Relaxed point defects in MgCuInTe3 (I-42d)

Each is one defect in a periodic cell, named by the atoms that it adds and removes. Nearby atoms may have rearranged, and its site needn't be the most stable one. Unless it was free, the lattice is the bulk crystal's, which may come from another functional.

Mg in place of one Te atom (Cu16In16Mg17Te47, charge -1, atomic moments summing to 0.4 μB), relaxed in r2SCAN+rVV10:
96
Lattice="0 12.5431 0 12.5431 6.2716 0 3.1358 -3.1358 -18.9027" pbc="T T T"
Mg 6.352 -0.093 -18.87
Mg 3.184 3.092 -18.879
Mg 9.393 9.409 -18.845
Te 10.881 1.408 -17.25
Te 14.243 4.703 -17.28
Te 7.969 4.764 -17.271
Te 4.67 7.639 -17.338
Te 10.924 7.699 -17.259
Te 4.673 1.418 -17.217
Te 7.888 10.966 -17.17
Te 14.227 11.033 -17.248
Cu 2.792 0.276 -15.945
Cu 3.208 6.24 -15.759
In 6.354 3.114 -15.659
In 12.502 3.1 -15.709
Cu 9.414 6.266 -15.724
In 12.509 9.428 -15.706
Cu 9.33 12.546 -15.714
In 5.919 9.54 -15.449
Te 8.023 7.849 -14.271
Mg 3.781 -1.592 -14.213
Te 4.535 4.696 -14.189
Te 10.762 4.69 -14.193
Te 10.705 10.961 -14.197
Te 14.306 14.041 -14.237
Te 8.015 1.523 -14.114
Te 14.304 7.896 -14.117
In 5.882 -0.146 -12.929
Cu 9.39 3.13 -12.67
In 6.346 6.278 -12.711
In 12.494 6.278 -12.656
Cu 9.329 9.383 -12.677
In 12.497 12.498 -12.668
Cu 3.215 3.159 -12.61
Cu 2.786 9.159 -12.423
Te 4.658 7.978 -11.162
Te 7.866 10.954 -11.227
Te 7.961 4.623 -11.1
Te 14.21 4.686 -11.058
Te 10.87 7.98 -11.125
Te 14.218 10.898 -11.123
Te 10.901 14.227 -11.126
Te 4.662 1.755 -11.025
Mg 3.176 6.299 -9.499
Mg 9.433 6.288 -9.461
Mg 12.57 9.414 -9.461
Mg 6.351 9.469 -9.509
Mg 9.365 12.518 -9.549
Mg 3.221 0.094 -9.426
Mg 6.305 3.181 -9.414
Mg 12.549 15.67 -9.449
Te 1.459 1.462 -7.778
Te 4.814 4.848 -7.778
Te 11.085 4.797 -7.789
Te 1.49 7.732 -7.814
Te 7.743 7.748 -7.81
Te 4.827 11.057 -7.798
Te 11.061 11.086 -7.84
Te 7.766 14.002 -7.805
In 3.155 3.135 -6.286
In 3.156 9.395 -6.268
In 9.425 9.408 -6.289
Cu 6.302 12.526 -6.256
Cu 12.541 12.529 -6.28
In 9.421 15.658 -6.266
Cu 6.298 6.286 -6.232
Cu 12.551 6.252 -6.225
Te 4.727 1.363 -4.753
Te 1.568 4.888 -4.759
Te 7.847 4.882 -4.733
Te 4.726 7.641 -4.717
Te 10.979 7.639 -4.735
Te 1.581 11.149 -4.723
Te 7.868 11.164 -4.729
Te 10.999 13.898 -4.734
In 6.289 3.112 -3.185
Cu 3.156 6.233 -3.246
Cu 9.407 6.267 -3.236
In 6.295 9.412 -3.182
In 12.565 9.393 -3.199
Cu 3.164 12.533 -3.236
Cu 9.431 12.535 -3.213
In 12.561 15.653 -3.179
Te 1.695 1.455 -1.678
Te 4.603 4.769 -1.665
Te 1.689 7.679 -1.688
Te 7.96 7.723 -1.66
Te 4.628 11.075 -1.666
Te 10.906 11.062 -1.659
Te 7.948 13.978 -1.652
Te 10.869 17.334 -1.687
Mg 6.295 6.226 -0.009
Mg 3.176 9.348 -0.049
Mg 9.45 9.381 -0.015
Mg 0.091 12.428 -0.038
Mg 9.44 15.645 -0.01

Mg in place of one Cu atom (Cu15In16Mg17Te48, charge +1), relaxed in r2SCAN+rVV10:
96
Lattice="0 12.5431 0 12.5431 6.2716 0 3.1358 -3.1358 -18.9027" pbc="T T T"
Te 4.603 1.476 -17.273
Te 10.854 1.461 -17.268
Te 7.938 4.808 -17.25
Te 14.216 4.807 -17.254
Te 4.602 7.736 -17.255
Te 10.877 7.729 -17.25
Te 7.962 11.081 -17.27
Te 14.212 11.065 -17.278
In 12.492 3.169 -15.778
In 6.325 9.375 -15.778
Cu 3.102 0.048 -15.736
In 6.274 3.129 -15.741
Cu 3.17 6.223 -15.745
Cu 9.405 6.272 -15.704
In 12.542 9.413 -15.746
Cu 9.407 12.544 -15.7
Te 4.618 11.079 -14.274
Te 14.2 14.006 -14.278
Te 8.055 1.583 -14.193
Te 4.506 4.689 -14.19
Te 10.769 4.709 -14.183
Te 8.048 7.839 -14.18
Te 14.308 7.857 -14.188
Te 10.761 10.96 -14.198
Cu 3.133 3.143 -12.672
Cu 9.413 3.14 -12.672
In 6.324 6.206 -12.685
In 12.488 6.34 -12.683
Mg 3.133 9.409 -12.652
Cu 9.399 9.417 -12.67
In 6.326 0.06 -12.595
In 12.488 12.488 -12.601
Te 4.595 1.687 -11.109
Te 7.958 4.583 -11.098
Te 10.851 7.965 -11.099
Te 7.945 10.875 -11.103
Te 14.212 10.863 -11.107
Te 10.866 14.214 -11.111
Te 14.109 4.707 -11.017
Te 4.702 7.84 -11.016
Mg 3.165 0.047 -9.388
Mg 6.274 3.135 -9.432
Mg 3.109 6.22 -9.388
Mg 9.41 6.269 -9.435
Mg 6.321 9.431 -9.39
Mg 12.543 9.404 -9.433
Mg 9.41 12.542 -9.428
Mg 12.498 15.646 -9.393
Te 1.462 1.483 -7.765
Te 4.809 4.781 -7.763
Te 11.06 4.799 -7.768
Te 1.471 7.739 -7.775
Te 7.758 7.735 -7.766
Te 4.805 11.07 -7.775
Te 11.079 11.071 -7.785
Te 7.738 14.009 -7.785
In 3.135 3.133 -6.22
Cu 6.274 6.268 -6.23
Cu 12.54 6.266 -6.233
In 3.136 9.407 -6.231
In 9.419 9.408 -6.233
Cu 6.276 12.542 -6.233
Cu 12.539 12.538 -6.234
In 9.393 15.675 -6.234
Te 4.711 1.36 -4.717
Te 1.56 4.907 -4.717
Te 7.832 4.903 -4.714
Te 4.71 7.636 -4.722
Te 10.981 7.634 -4.719
Te 1.563 11.177 -4.721
Te 7.838 11.175 -4.724
Te 10.975 13.909 -4.727
In 6.269 3.134 -3.185
Cu 3.133 6.276 -3.221
Cu 9.404 6.275 -3.217
In 6.273 9.41 -3.19
In 12.542 9.405 -3.189
Cu 3.134 12.541 -3.217
Cu 9.405 12.546 -3.223
In 12.536 15.681 -3.195
Te 1.673 1.466 -1.665
Te 4.591 4.803 -1.67
Te 1.672 7.747 -1.674
Te 7.94 7.74 -1.664
Te 4.6 11.076 -1.665
Te 10.867 11.072 -1.674
Te 7.948 14.013 -1.669
Te 10.869 17.35 -1.666
Mg 3.136 3.132 -0.018
Mg 6.257 6.276 -0.027
Mg 12.544 6.27 -0.024
Mg 3.139 9.402 -0.018
Mg 9.407 9.41 -0.019
Mg 6.288 12.534 -0.027
Mg 12.544 12.541 -0.042
Mg 9.407 15.683 -0.02

In in place of one Te atom (Cu16In17Mg16Te47, charge -1), relaxed in r2SCAN+rVV10:
96
Lattice="0 12.5431 0 12.5431 6.2716 0 3.1358 -3.1358 -18.9027" pbc="T T T"
Mg 6.332 -0.083 -18.869
Mg 3.194 3.045 -18.851
Mg 9.407 9.398 -18.884
Te 10.894 1.41 -17.274
Te 14.176 4.709 -17.336
Te 7.953 4.754 -17.269
Te 4.688 7.689 -17.281
Te 10.911 7.699 -17.272
Te 14.236 11.03 -17.262
Te 4.649 1.355 -17.154
Te 7.942 10.998 -17.219
Cu 2.753 0.182 -15.874
Cu 3.206 6.237 -15.764
In 6.338 3.1 -15.654
In 12.512 3.094 -15.722
Cu 9.423 6.24 -15.735
In 12.495 9.439 -15.729
Cu 9.361 12.553 -15.72
In 6.058 9.59 -15.46
Te 8.064 7.833 -14.266
In 3.871 -1.578 -14.181
Te 4.531 4.695 -14.188
Te 10.787 4.693 -14.192
Te 10.712 10.962 -14.197
Te 14.26 13.994 -14.241
Te 8.066 1.554 -14.129
Te 14.261 7.929 -14.121
In 6.054 -0.179 -12.91
Cu 9.413 3.156 -12.655
In 6.337 6.296 -12.723
Cu 9.361 9.371 -12.675
Cu 3.209 3.153 -12.61
In 12.512 6.278 -12.644
In 12.483 12.487 -12.647
Cu 2.742 9.227 -12.496
Te 4.641 8.04 -11.228
Te 7.936 10.925 -11.168
Te 4.676 1.708 -11.077
Te 7.945 4.633 -11.107
Te 10.881 7.971 -11.109
Te 14.225 10.9 -11.114
Te 10.885 14.222 -11.112
Te 14.153 4.665 -11.009
Mg 3.215 0.083 -9.453
Mg 3.185 6.346 -9.536
Mg 9.417 6.293 -9.46
Mg 12.575 9.412 -9.454
Mg 6.331 9.464 -9.511
Mg 9.385 12.528 -9.497
Mg 6.279 3.167 -9.445
Mg 12.506 15.66 -9.406
Te 1.47 1.457 -7.782
Te 11.056 4.807 -7.769
Te 4.802 4.855 -7.813
Te 1.498 7.733 -7.812
Te 7.725 7.751 -7.808
Te 4.822 11.065 -7.802
Te 11.079 11.08 -7.815
Te 7.748 14.014 -7.8
In 3.151 3.148 -6.298
In 3.152 9.407 -6.274
In 9.416 9.405 -6.287
Cu 6.293 12.532 -6.252
Cu 12.568 12.525 -6.269
Cu 6.279 6.278 -6.243
Cu 12.554 6.254 -6.225
In 9.402 15.659 -6.25
Te 4.715 1.372 -4.757
Te 1.577 4.883 -4.739
Te 7.828 4.885 -4.728
Te 4.709 7.64 -4.727
Te 10.975 7.638 -4.737
Te 1.577 11.147 -4.719
Te 7.86 11.165 -4.731
Te 11.007 13.898 -4.743
In 6.273 3.113 -3.181
Cu 3.149 6.248 -3.231
Cu 9.405 6.264 -3.237
In 6.272 9.413 -3.197
In 12.561 9.384 -3.197
Cu 3.157 12.54 -3.235
Cu 9.441 12.531 -3.229
In 12.562 15.643 -3.171
Te 1.687 1.451 -1.67
Te 4.59 4.772 -1.66
Te 1.681 7.675 -1.657
Te 7.928 7.717 -1.684
Te 4.612 11.068 -1.67
Te 10.908 11.063 -1.664
Te 7.957 13.979 -1.675
Te 10.878 17.336 -1.687
Mg 9.409 9.387 -0.056
Mg 6.284 6.223 -0.008
Mg 3.151 9.368 -0.018
Mg 0.085 12.431 -0.014
Mg 9.446 15.64 -0.024

In in place of one Te atom (Cu16In17Mg16Te47, charge -3), relaxed in r2SCAN+rVV10:
96
Lattice="0 12.5431 0 12.5431 6.2716 0 3.1358 -3.1358 -18.9027" pbc="T T T"
Mg 6.322 -0.033 -18.878
Mg 9.43 3.119 -18.879
Mg 3.146 3.161 -18.857
Mg 6.268 6.251 -18.887
Mg 3.206 9.325 -18.876
Mg 9.41 9.423 -18.873
Mg 12.573 12.538 -18.892
Te 14.192 4.781 -17.354
Te 4.647 1.485 -17.275
Te 4.676 7.713 -17.254
Te 10.895 7.738 -17.255
Te 7.936 11.045 -17.264
Te 10.918 1.469 -17.238
Te 7.95 4.779 -17.248
Te 14.196 11.076 -17.216
Cu 3.002 0.115 -15.868
Cu 9.319 12.615 -15.751
In 6.308 3.109 -15.652
In 12.613 3.125 -15.694
Cu 3.163 6.302 -15.712
Cu 9.438 6.254 -15.709
In 12.443 9.48 -15.615
In 6.044 9.662 -15.406
In 3.888 -1.551 -14.172
Te 4.5 4.706 -14.178
Te 10.836 4.709 -14.189
Te 8.036 7.808 -14.233
Te 14.321 7.887 -14.233
Te 10.543 10.974 -14.18
Te 8.041 1.585 -14.124
Te 14.329 14.085 -14.117
In 6.062 12.277 -12.913
Cu 9.451 3.16 -12.675
In 6.325 6.27 -12.691
In 12.612 6.28 -12.664
In 12.464 12.46 -12.741
Cu 3.175 3.11 -12.641
Cu 9.312 9.332 -12.625
Cu 3.027 9.301 -12.484
Te 4.689 1.706 -11.095
Te 7.973 4.606 -11.098
Te 4.675 7.921 -11.083
Te 10.92 7.947 -11.126
Te 7.968 10.901 -11.077
Te 14.216 10.874 -11.127
Te 10.913 14.223 -11.116
Te 14.206 4.64 -11.009
Mg 3.214 0.094 -9.478
Mg 6.271 3.168 -9.452
Mg 3.16 6.26 -9.496
Mg 9.439 6.289 -9.478
Mg 6.336 9.441 -9.475
Mg 12.581 9.412 -9.466
Mg 9.427 12.555 -9.485
Mg 12.524 15.684 -9.442
Te 1.466 1.447 -7.784
Te 4.809 4.832 -7.769
Te 11.079 4.814 -7.766
Te 1.485 7.736 -7.817
Te 7.743 7.725 -7.793
Te 4.833 11.09 -7.803
Te 11.113 11.094 -7.8
Te 7.748 14.017 -7.793
In 3.149 3.123 -6.274
In 3.145 9.424 -6.304
In 9.429 9.408 -6.301
In 9.404 15.676 -6.261
Cu 6.285 6.278 -6.222
Cu 12.552 6.272 -6.213
Cu 6.298 12.54 -6.237
Cu 12.578 12.547 -6.244
Te 4.725 1.355 -4.717
Te 1.575 4.885 -4.72
Te 7.832 4.889 -4.711
Te 4.695 7.655 -4.742
Te 10.979 7.652 -4.719
Te 1.586 11.165 -4.725
Te 7.865 11.161 -4.73
Te 10.998 13.909 -4.738
In 6.275 3.121 -3.16
Cu 3.147 6.266 -3.228
Cu 9.398 6.28 -3.218
In 6.253 9.422 -3.194
In 12.547 9.409 -3.165
Cu 3.145 12.542 -3.209
Cu 9.436 12.536 -3.227
In 12.551 15.677 -3.173
Te 1.68 1.467 -1.658
Te 4.608 4.809 -1.66
Te 1.679 7.716 -1.674
Te 7.923 7.746 -1.679
Te 7.975 13.996 -1.664
Te 10.874 17.361 -1.668
Te 4.607 11.077 -1.649
Te 10.891 11.091 -1.641
Mg 9.384 9.418 -0.02

In in place of one Te atom (Cu16In17Mg16Te47, charge -2, atomic moments summing to 0.5 μB), relaxed in r2SCAN+rVV10:
96
Lattice="0 12.5431 0 12.5431 6.2716 0 3.1358 -3.1358 -18.9027" pbc="T T T"
Mg 6.322 -0.058 -18.874
Mg 3.168 3.105 -18.865
Mg 9.422 3.097 -18.899
Mg 3.203 9.309 -18.896
Mg 9.41 9.407 -18.886
Te 14.172 4.744 -17.353
Te 10.902 1.433 -17.256
Te 7.95 4.762 -17.263
Te 4.671 7.692 -17.273
Te 10.896 7.718 -17.262
Te 7.94 11.016 -17.252
Te 4.638 1.426 -17.231
Te 14.208 11.048 -17.241
Cu 2.897 0.12 -15.861
In 6.312 3.097 -15.665
In 12.563 3.106 -15.712
Cu 9.43 6.237 -15.723
Cu 3.175 6.264 -15.738
In 12.465 9.455 -15.677
Cu 9.327 12.582 -15.736
In 6.046 9.624 -15.444
Te 8.045 7.81 -14.257
In 3.893 -1.568 -14.184
Te 4.509 4.693 -14.187
Te 10.813 4.696 -14.19
Te 14.284 7.903 -14.197
Te 10.626 10.968 -14.191
Te 14.285 14.031 -14.177
Te 8.045 1.569 -14.13
In 6.052 12.312 -12.913
Cu 9.427 3.154 -12.669
In 6.321 6.28 -12.709
In 12.567 6.277 -12.662
Cu 9.326 9.346 -12.66
In 12.466 12.476 -12.692
Cu 3.171 3.125 -12.637
Cu 2.9 9.278 -12.516
Te 4.667 1.705 -11.094
Te 7.951 4.614 -11.106
Te 4.643 7.959 -11.149
Te 10.898 7.952 -11.129
Te 7.947 10.907 -11.123
Te 14.206 10.884 -11.128
Te 10.891 14.215 -11.116
Te 14.167 4.64 -11.017
Mg 3.203 0.075 -9.48
Mg 6.269 3.155 -9.458
Mg 3.168 6.286 -9.514
Mg 9.428 6.284 -9.478
Mg 6.326 9.437 -9.502
Mg 12.571 9.404 -9.467
Mg 9.402 12.53 -9.491
Mg 12.511 15.667 -9.428
Te 1.47 1.451 -7.788
Te 4.806 4.829 -7.789
Te 11.061 4.803 -7.77
Te 1.487 7.727 -7.819
Te 7.74 7.734 -7.805
Te 4.821 11.07 -7.811
Te 11.093 11.076 -7.807
Te 7.747 14.011 -7.801
In 3.15 3.128 -6.286
In 3.145 9.408 -6.294
In 9.421 9.4 -6.293
Cu 6.293 12.528 -6.254
Cu 12.574 12.524 -6.261
In 9.4 15.662 -6.255
Cu 6.284 6.273 -6.239
Cu 12.553 6.259 -6.228
Te 4.72 1.359 -4.742
Te 1.58 4.875 -4.733
Te 7.83 4.883 -4.723
Te 4.703 7.643 -4.743
Te 10.978 7.639 -4.732
Te 1.58 11.152 -4.727
Te 7.86 11.157 -4.735
Te 11.006 13.899 -4.748
In 6.276 3.114 -3.174
Cu 3.152 6.252 -3.237
Cu 9.402 6.268 -3.231
In 6.261 9.41 -3.199
In 12.556 9.39 -3.183
Cu 3.151 12.537 -3.225
Cu 9.441 12.529 -3.236
In 12.557 15.655 -3.179
Te 1.682 1.451 -1.666
Te 4.599 4.783 -1.666
Te 1.681 7.695 -1.677
Te 7.923 7.726 -1.685
Te 4.607 11.066 -1.664
Te 10.898 11.07 -1.66
Te 7.968 13.982 -1.678
Te 10.875 17.34 -1.686
Mg 3.138 9.373 -0.004
Mg 9.39 9.401 -0.041
Mg 9.438 15.654 -0.011

In in place of one Cu atom (Cu15In17Mg16Te48, charge +2), loosely relaxed in r2SCAN+rVV10:
96
Lattice="0 12.5431 0 12.5431 6.2716 0 3.1358 -3.1358 -18.9027" pbc="T T T"
Te 4.6 1.463 -17.265
Te 10.853 1.456 -17.266
Te 7.941 4.809 -17.254
Te 14.22 4.81 -17.272
Te 4.594 7.729 -17.272
Te 10.873 7.729 -17.254
Te 7.959 11.085 -17.265
Te 14.212 11.075 -17.27
In 6.277 3.127 -15.764
In 12.468 3.209 -15.823
In 6.347 9.331 -15.818
In 12.538 9.413 -15.762
Cu 3.076 0.051 -15.742
Cu 3.192 6.217 -15.749
Cu 9.407 6.27 -15.71
Cu 9.406 12.544 -15.702
Te 4.628 11.093 -14.299
Te 14.186 13.992 -14.303
Te 8.044 1.578 -14.203
Te 4.507 4.677 -14.194
Te 10.752 4.697 -14.181
Te 8.066 7.844 -14.18
Te 14.306 7.864 -14.189
Te 10.766 10.964 -14.204
Cu 3.133 3.141 -12.672
Cu 9.389 3.131 -12.672
In 6.353 6.177 -12.723
In 12.458 6.369 -12.719
In 3.133 9.407 -12.66
Cu 9.418 9.42 -12.668
In 6.345 0.082 -12.557
In 12.466 12.463 -12.559
Te 4.589 1.692 -11.105
Te 7.956 4.583 -11.09
Te 10.853 7.963 -11.091
Te 7.953 10.87 -11.106
Te 14.223 10.856 -11.104
Te 10.856 14.221 -11.113
Te 14.089 4.72 -11.005
Te 4.724 7.823 -11.007
Mg 3.197 0.062 -9.357
Mg 6.272 3.136 -9.417
Mg 3.08 6.209 -9.358
Mg 9.409 6.27 -9.424
Mg 12.545 9.404 -9.42
Mg 6.339 9.464 -9.362
Mg 9.41 12.543 -9.412
Mg 12.475 15.615 -9.362
Te 1.461 1.476 -7.764
Te 4.811 4.792 -7.764
Te 11.065 4.805 -7.767
Te 1.471 7.744 -7.758
Te 7.75 7.733 -7.769
Te 4.805 11.068 -7.757
Te 11.078 11.068 -7.781
Te 7.74 14.015 -7.78
In 3.137 3.134 -6.215
Cu 6.275 6.269 -6.224
Cu 12.542 6.266 -6.225
In 3.138 9.406 -6.204
In 9.415 9.407 -6.227
Cu 6.284 12.547 -6.226
Cu 12.535 12.534 -6.227
In 9.397 15.679 -6.226
Te 4.712 1.36 -4.719
Te 1.561 4.908 -4.718
Te 7.833 4.906 -4.714
Te 4.715 7.632 -4.715
Te 10.979 7.634 -4.719
Te 1.561 11.18 -4.714
Te 7.841 11.177 -4.72
Te 10.974 13.908 -4.725
In 6.268 3.136 -3.188
Cu 3.134 6.273 -3.221
Cu 9.403 6.277 -3.219
In 6.275 9.411 -3.189
In 12.54 9.408 -3.192
Cu 3.138 12.543 -3.219
Cu 9.406 12.548 -3.221
In 12.537 15.677 -3.193
Te 1.674 1.467 -1.672
Te 4.592 4.802 -1.669
Te 1.67 7.74 -1.674
Te 7.943 7.741 -1.666
Te 4.601 11.078 -1.666
Te 10.871 11.08 -1.673
Te 7.947 14.014 -1.67
Te 10.867 17.35 -1.673
Mg 3.135 3.13 -0.031
Mg 6.26 6.276 -0.037
Mg 12.544 6.27 -0.049
Mg 3.144 9.395 -0.037
Mg 9.403 9.42 -0.037
Mg 6.286 12.538 -0.034
Mg 12.546 12.542 -0.038
Mg 9.408 15.684 -0.033

In in place of one Cu atom (Cu15In17Mg16Te48, charge +1, atomic moments summing to 0.6 μB), relaxed in r2SCAN+rVV10:
96
Lattice="0 12.5431 0 12.5431 6.2716 0 3.1358 -3.1358 -18.9027" pbc="T T T"
Te 4.612 1.493 -17.293
Te 10.829 1.458 -17.303
Te 7.939 4.821 -17.258
Te 14.217 4.805 -17.258
Te 4.592 7.74 -17.253
Te 10.878 7.723 -17.259
Te 7.97 11.079 -17.292
Te 14.208 11.056 -17.293
Cu 3.095 0.072 -15.762
In 6.276 3.14 -15.754
In 12.457 3.172 -15.817
Cu 3.164 6.212 -15.755
In 6.336 9.377 -15.801
In 12.535 9.412 -15.757
Cu 9.405 6.278 -15.707
Cu 9.403 12.545 -15.714
Te 4.717 11.196 -14.345
Te 14.084 13.912 -14.346
Te 8.094 1.622 -14.216
Te 4.499 4.686 -14.195
Te 10.773 4.717 -14.187
Te 8.031 7.83 -14.182
Te 14.31 7.868 -14.194
Te 10.718 10.925 -14.218
Cu 3.139 3.139 -12.673
Cu 9.443 3.143 -12.667
In 6.341 6.168 -12.686
In 12.48 6.362 -12.691
In 3.161 9.392 -12.652
Cu 9.375 9.399 -12.666
In 6.38 0.117 -12.59
In 12.435 12.424 -12.594
Te 4.604 1.697 -11.107
Te 7.979 4.563 -11.093
Te 10.84 7.973 -11.099
Te 14.212 10.848 -11.106
Te 7.947 10.883 -11.107
Te 10.866 14.199 -11.111
Te 14.034 4.789 -10.926
Te 4.808 7.729 -10.895
Mg 3.186 0.08 -9.363
Mg 6.272 3.146 -9.426
Mg 3.087 6.183 -9.353
Mg 9.408 6.271 -9.436
Mg 12.546 9.391 -9.428
Mg 6.357 9.451 -9.36
Mg 9.408 12.543 -9.419
Mg 12.469 15.631 -9.374
Te 11.05 4.801 -7.761
Te 1.465 7.741 -7.769
Te 7.77 7.735 -7.751
Te 4.805 11.07 -7.77
Te 11.08 11.068 -7.787
Te 7.733 14.012 -7.784
Te 1.463 1.486 -7.746
Te 4.813 4.777 -7.741
In 3.138 3.133 -6.201
Cu 6.277 6.271 -6.223
Cu 12.538 6.261 -6.228
In 3.134 9.407 -6.231
In 9.43 9.406 -6.225
Cu 6.278 12.543 -6.23
Cu 12.529 12.538 -6.234
In 9.383 15.681 -6.232
Te 4.715 1.353 -4.708
Te 1.552 4.915 -4.715
Te 7.828 4.905 -4.704
Te 4.708 7.638 -4.721
Te 10.989 7.63 -4.709
Te 1.562 11.176 -4.717
Te 7.841 11.178 -4.723
Te 10.97 13.91 -4.728
In 6.269 3.131 -3.179
Cu 3.127 6.279 -3.225
Cu 9.404 6.275 -3.215
In 6.274 9.412 -3.19
In 12.549 9.404 -3.187
Cu 3.137 12.537 -3.214
Cu 9.408 12.544 -3.224
In 12.534 15.677 -3.196
Te 1.676 1.464 -1.664
Te 4.581 4.802 -1.68
Te 7.941 7.742 -1.665
Te 1.673 7.753 -1.673
Te 4.602 11.076 -1.66
Te 10.869 11.07 -1.677
Te 7.957 14.014 -1.67
Te 10.872 17.351 -1.668
Mg 12.544 12.543 -0.055
Mg 3.137 3.131 -0.024
Mg 6.238 6.284 -0.046
Mg 12.544 6.272 -0.028
Mg 3.132 9.411 -0.018
Mg 9.412 9.409 -0.025
Mg 6.299 12.533 -0.034
Mg 9.41 15.686 -0.025
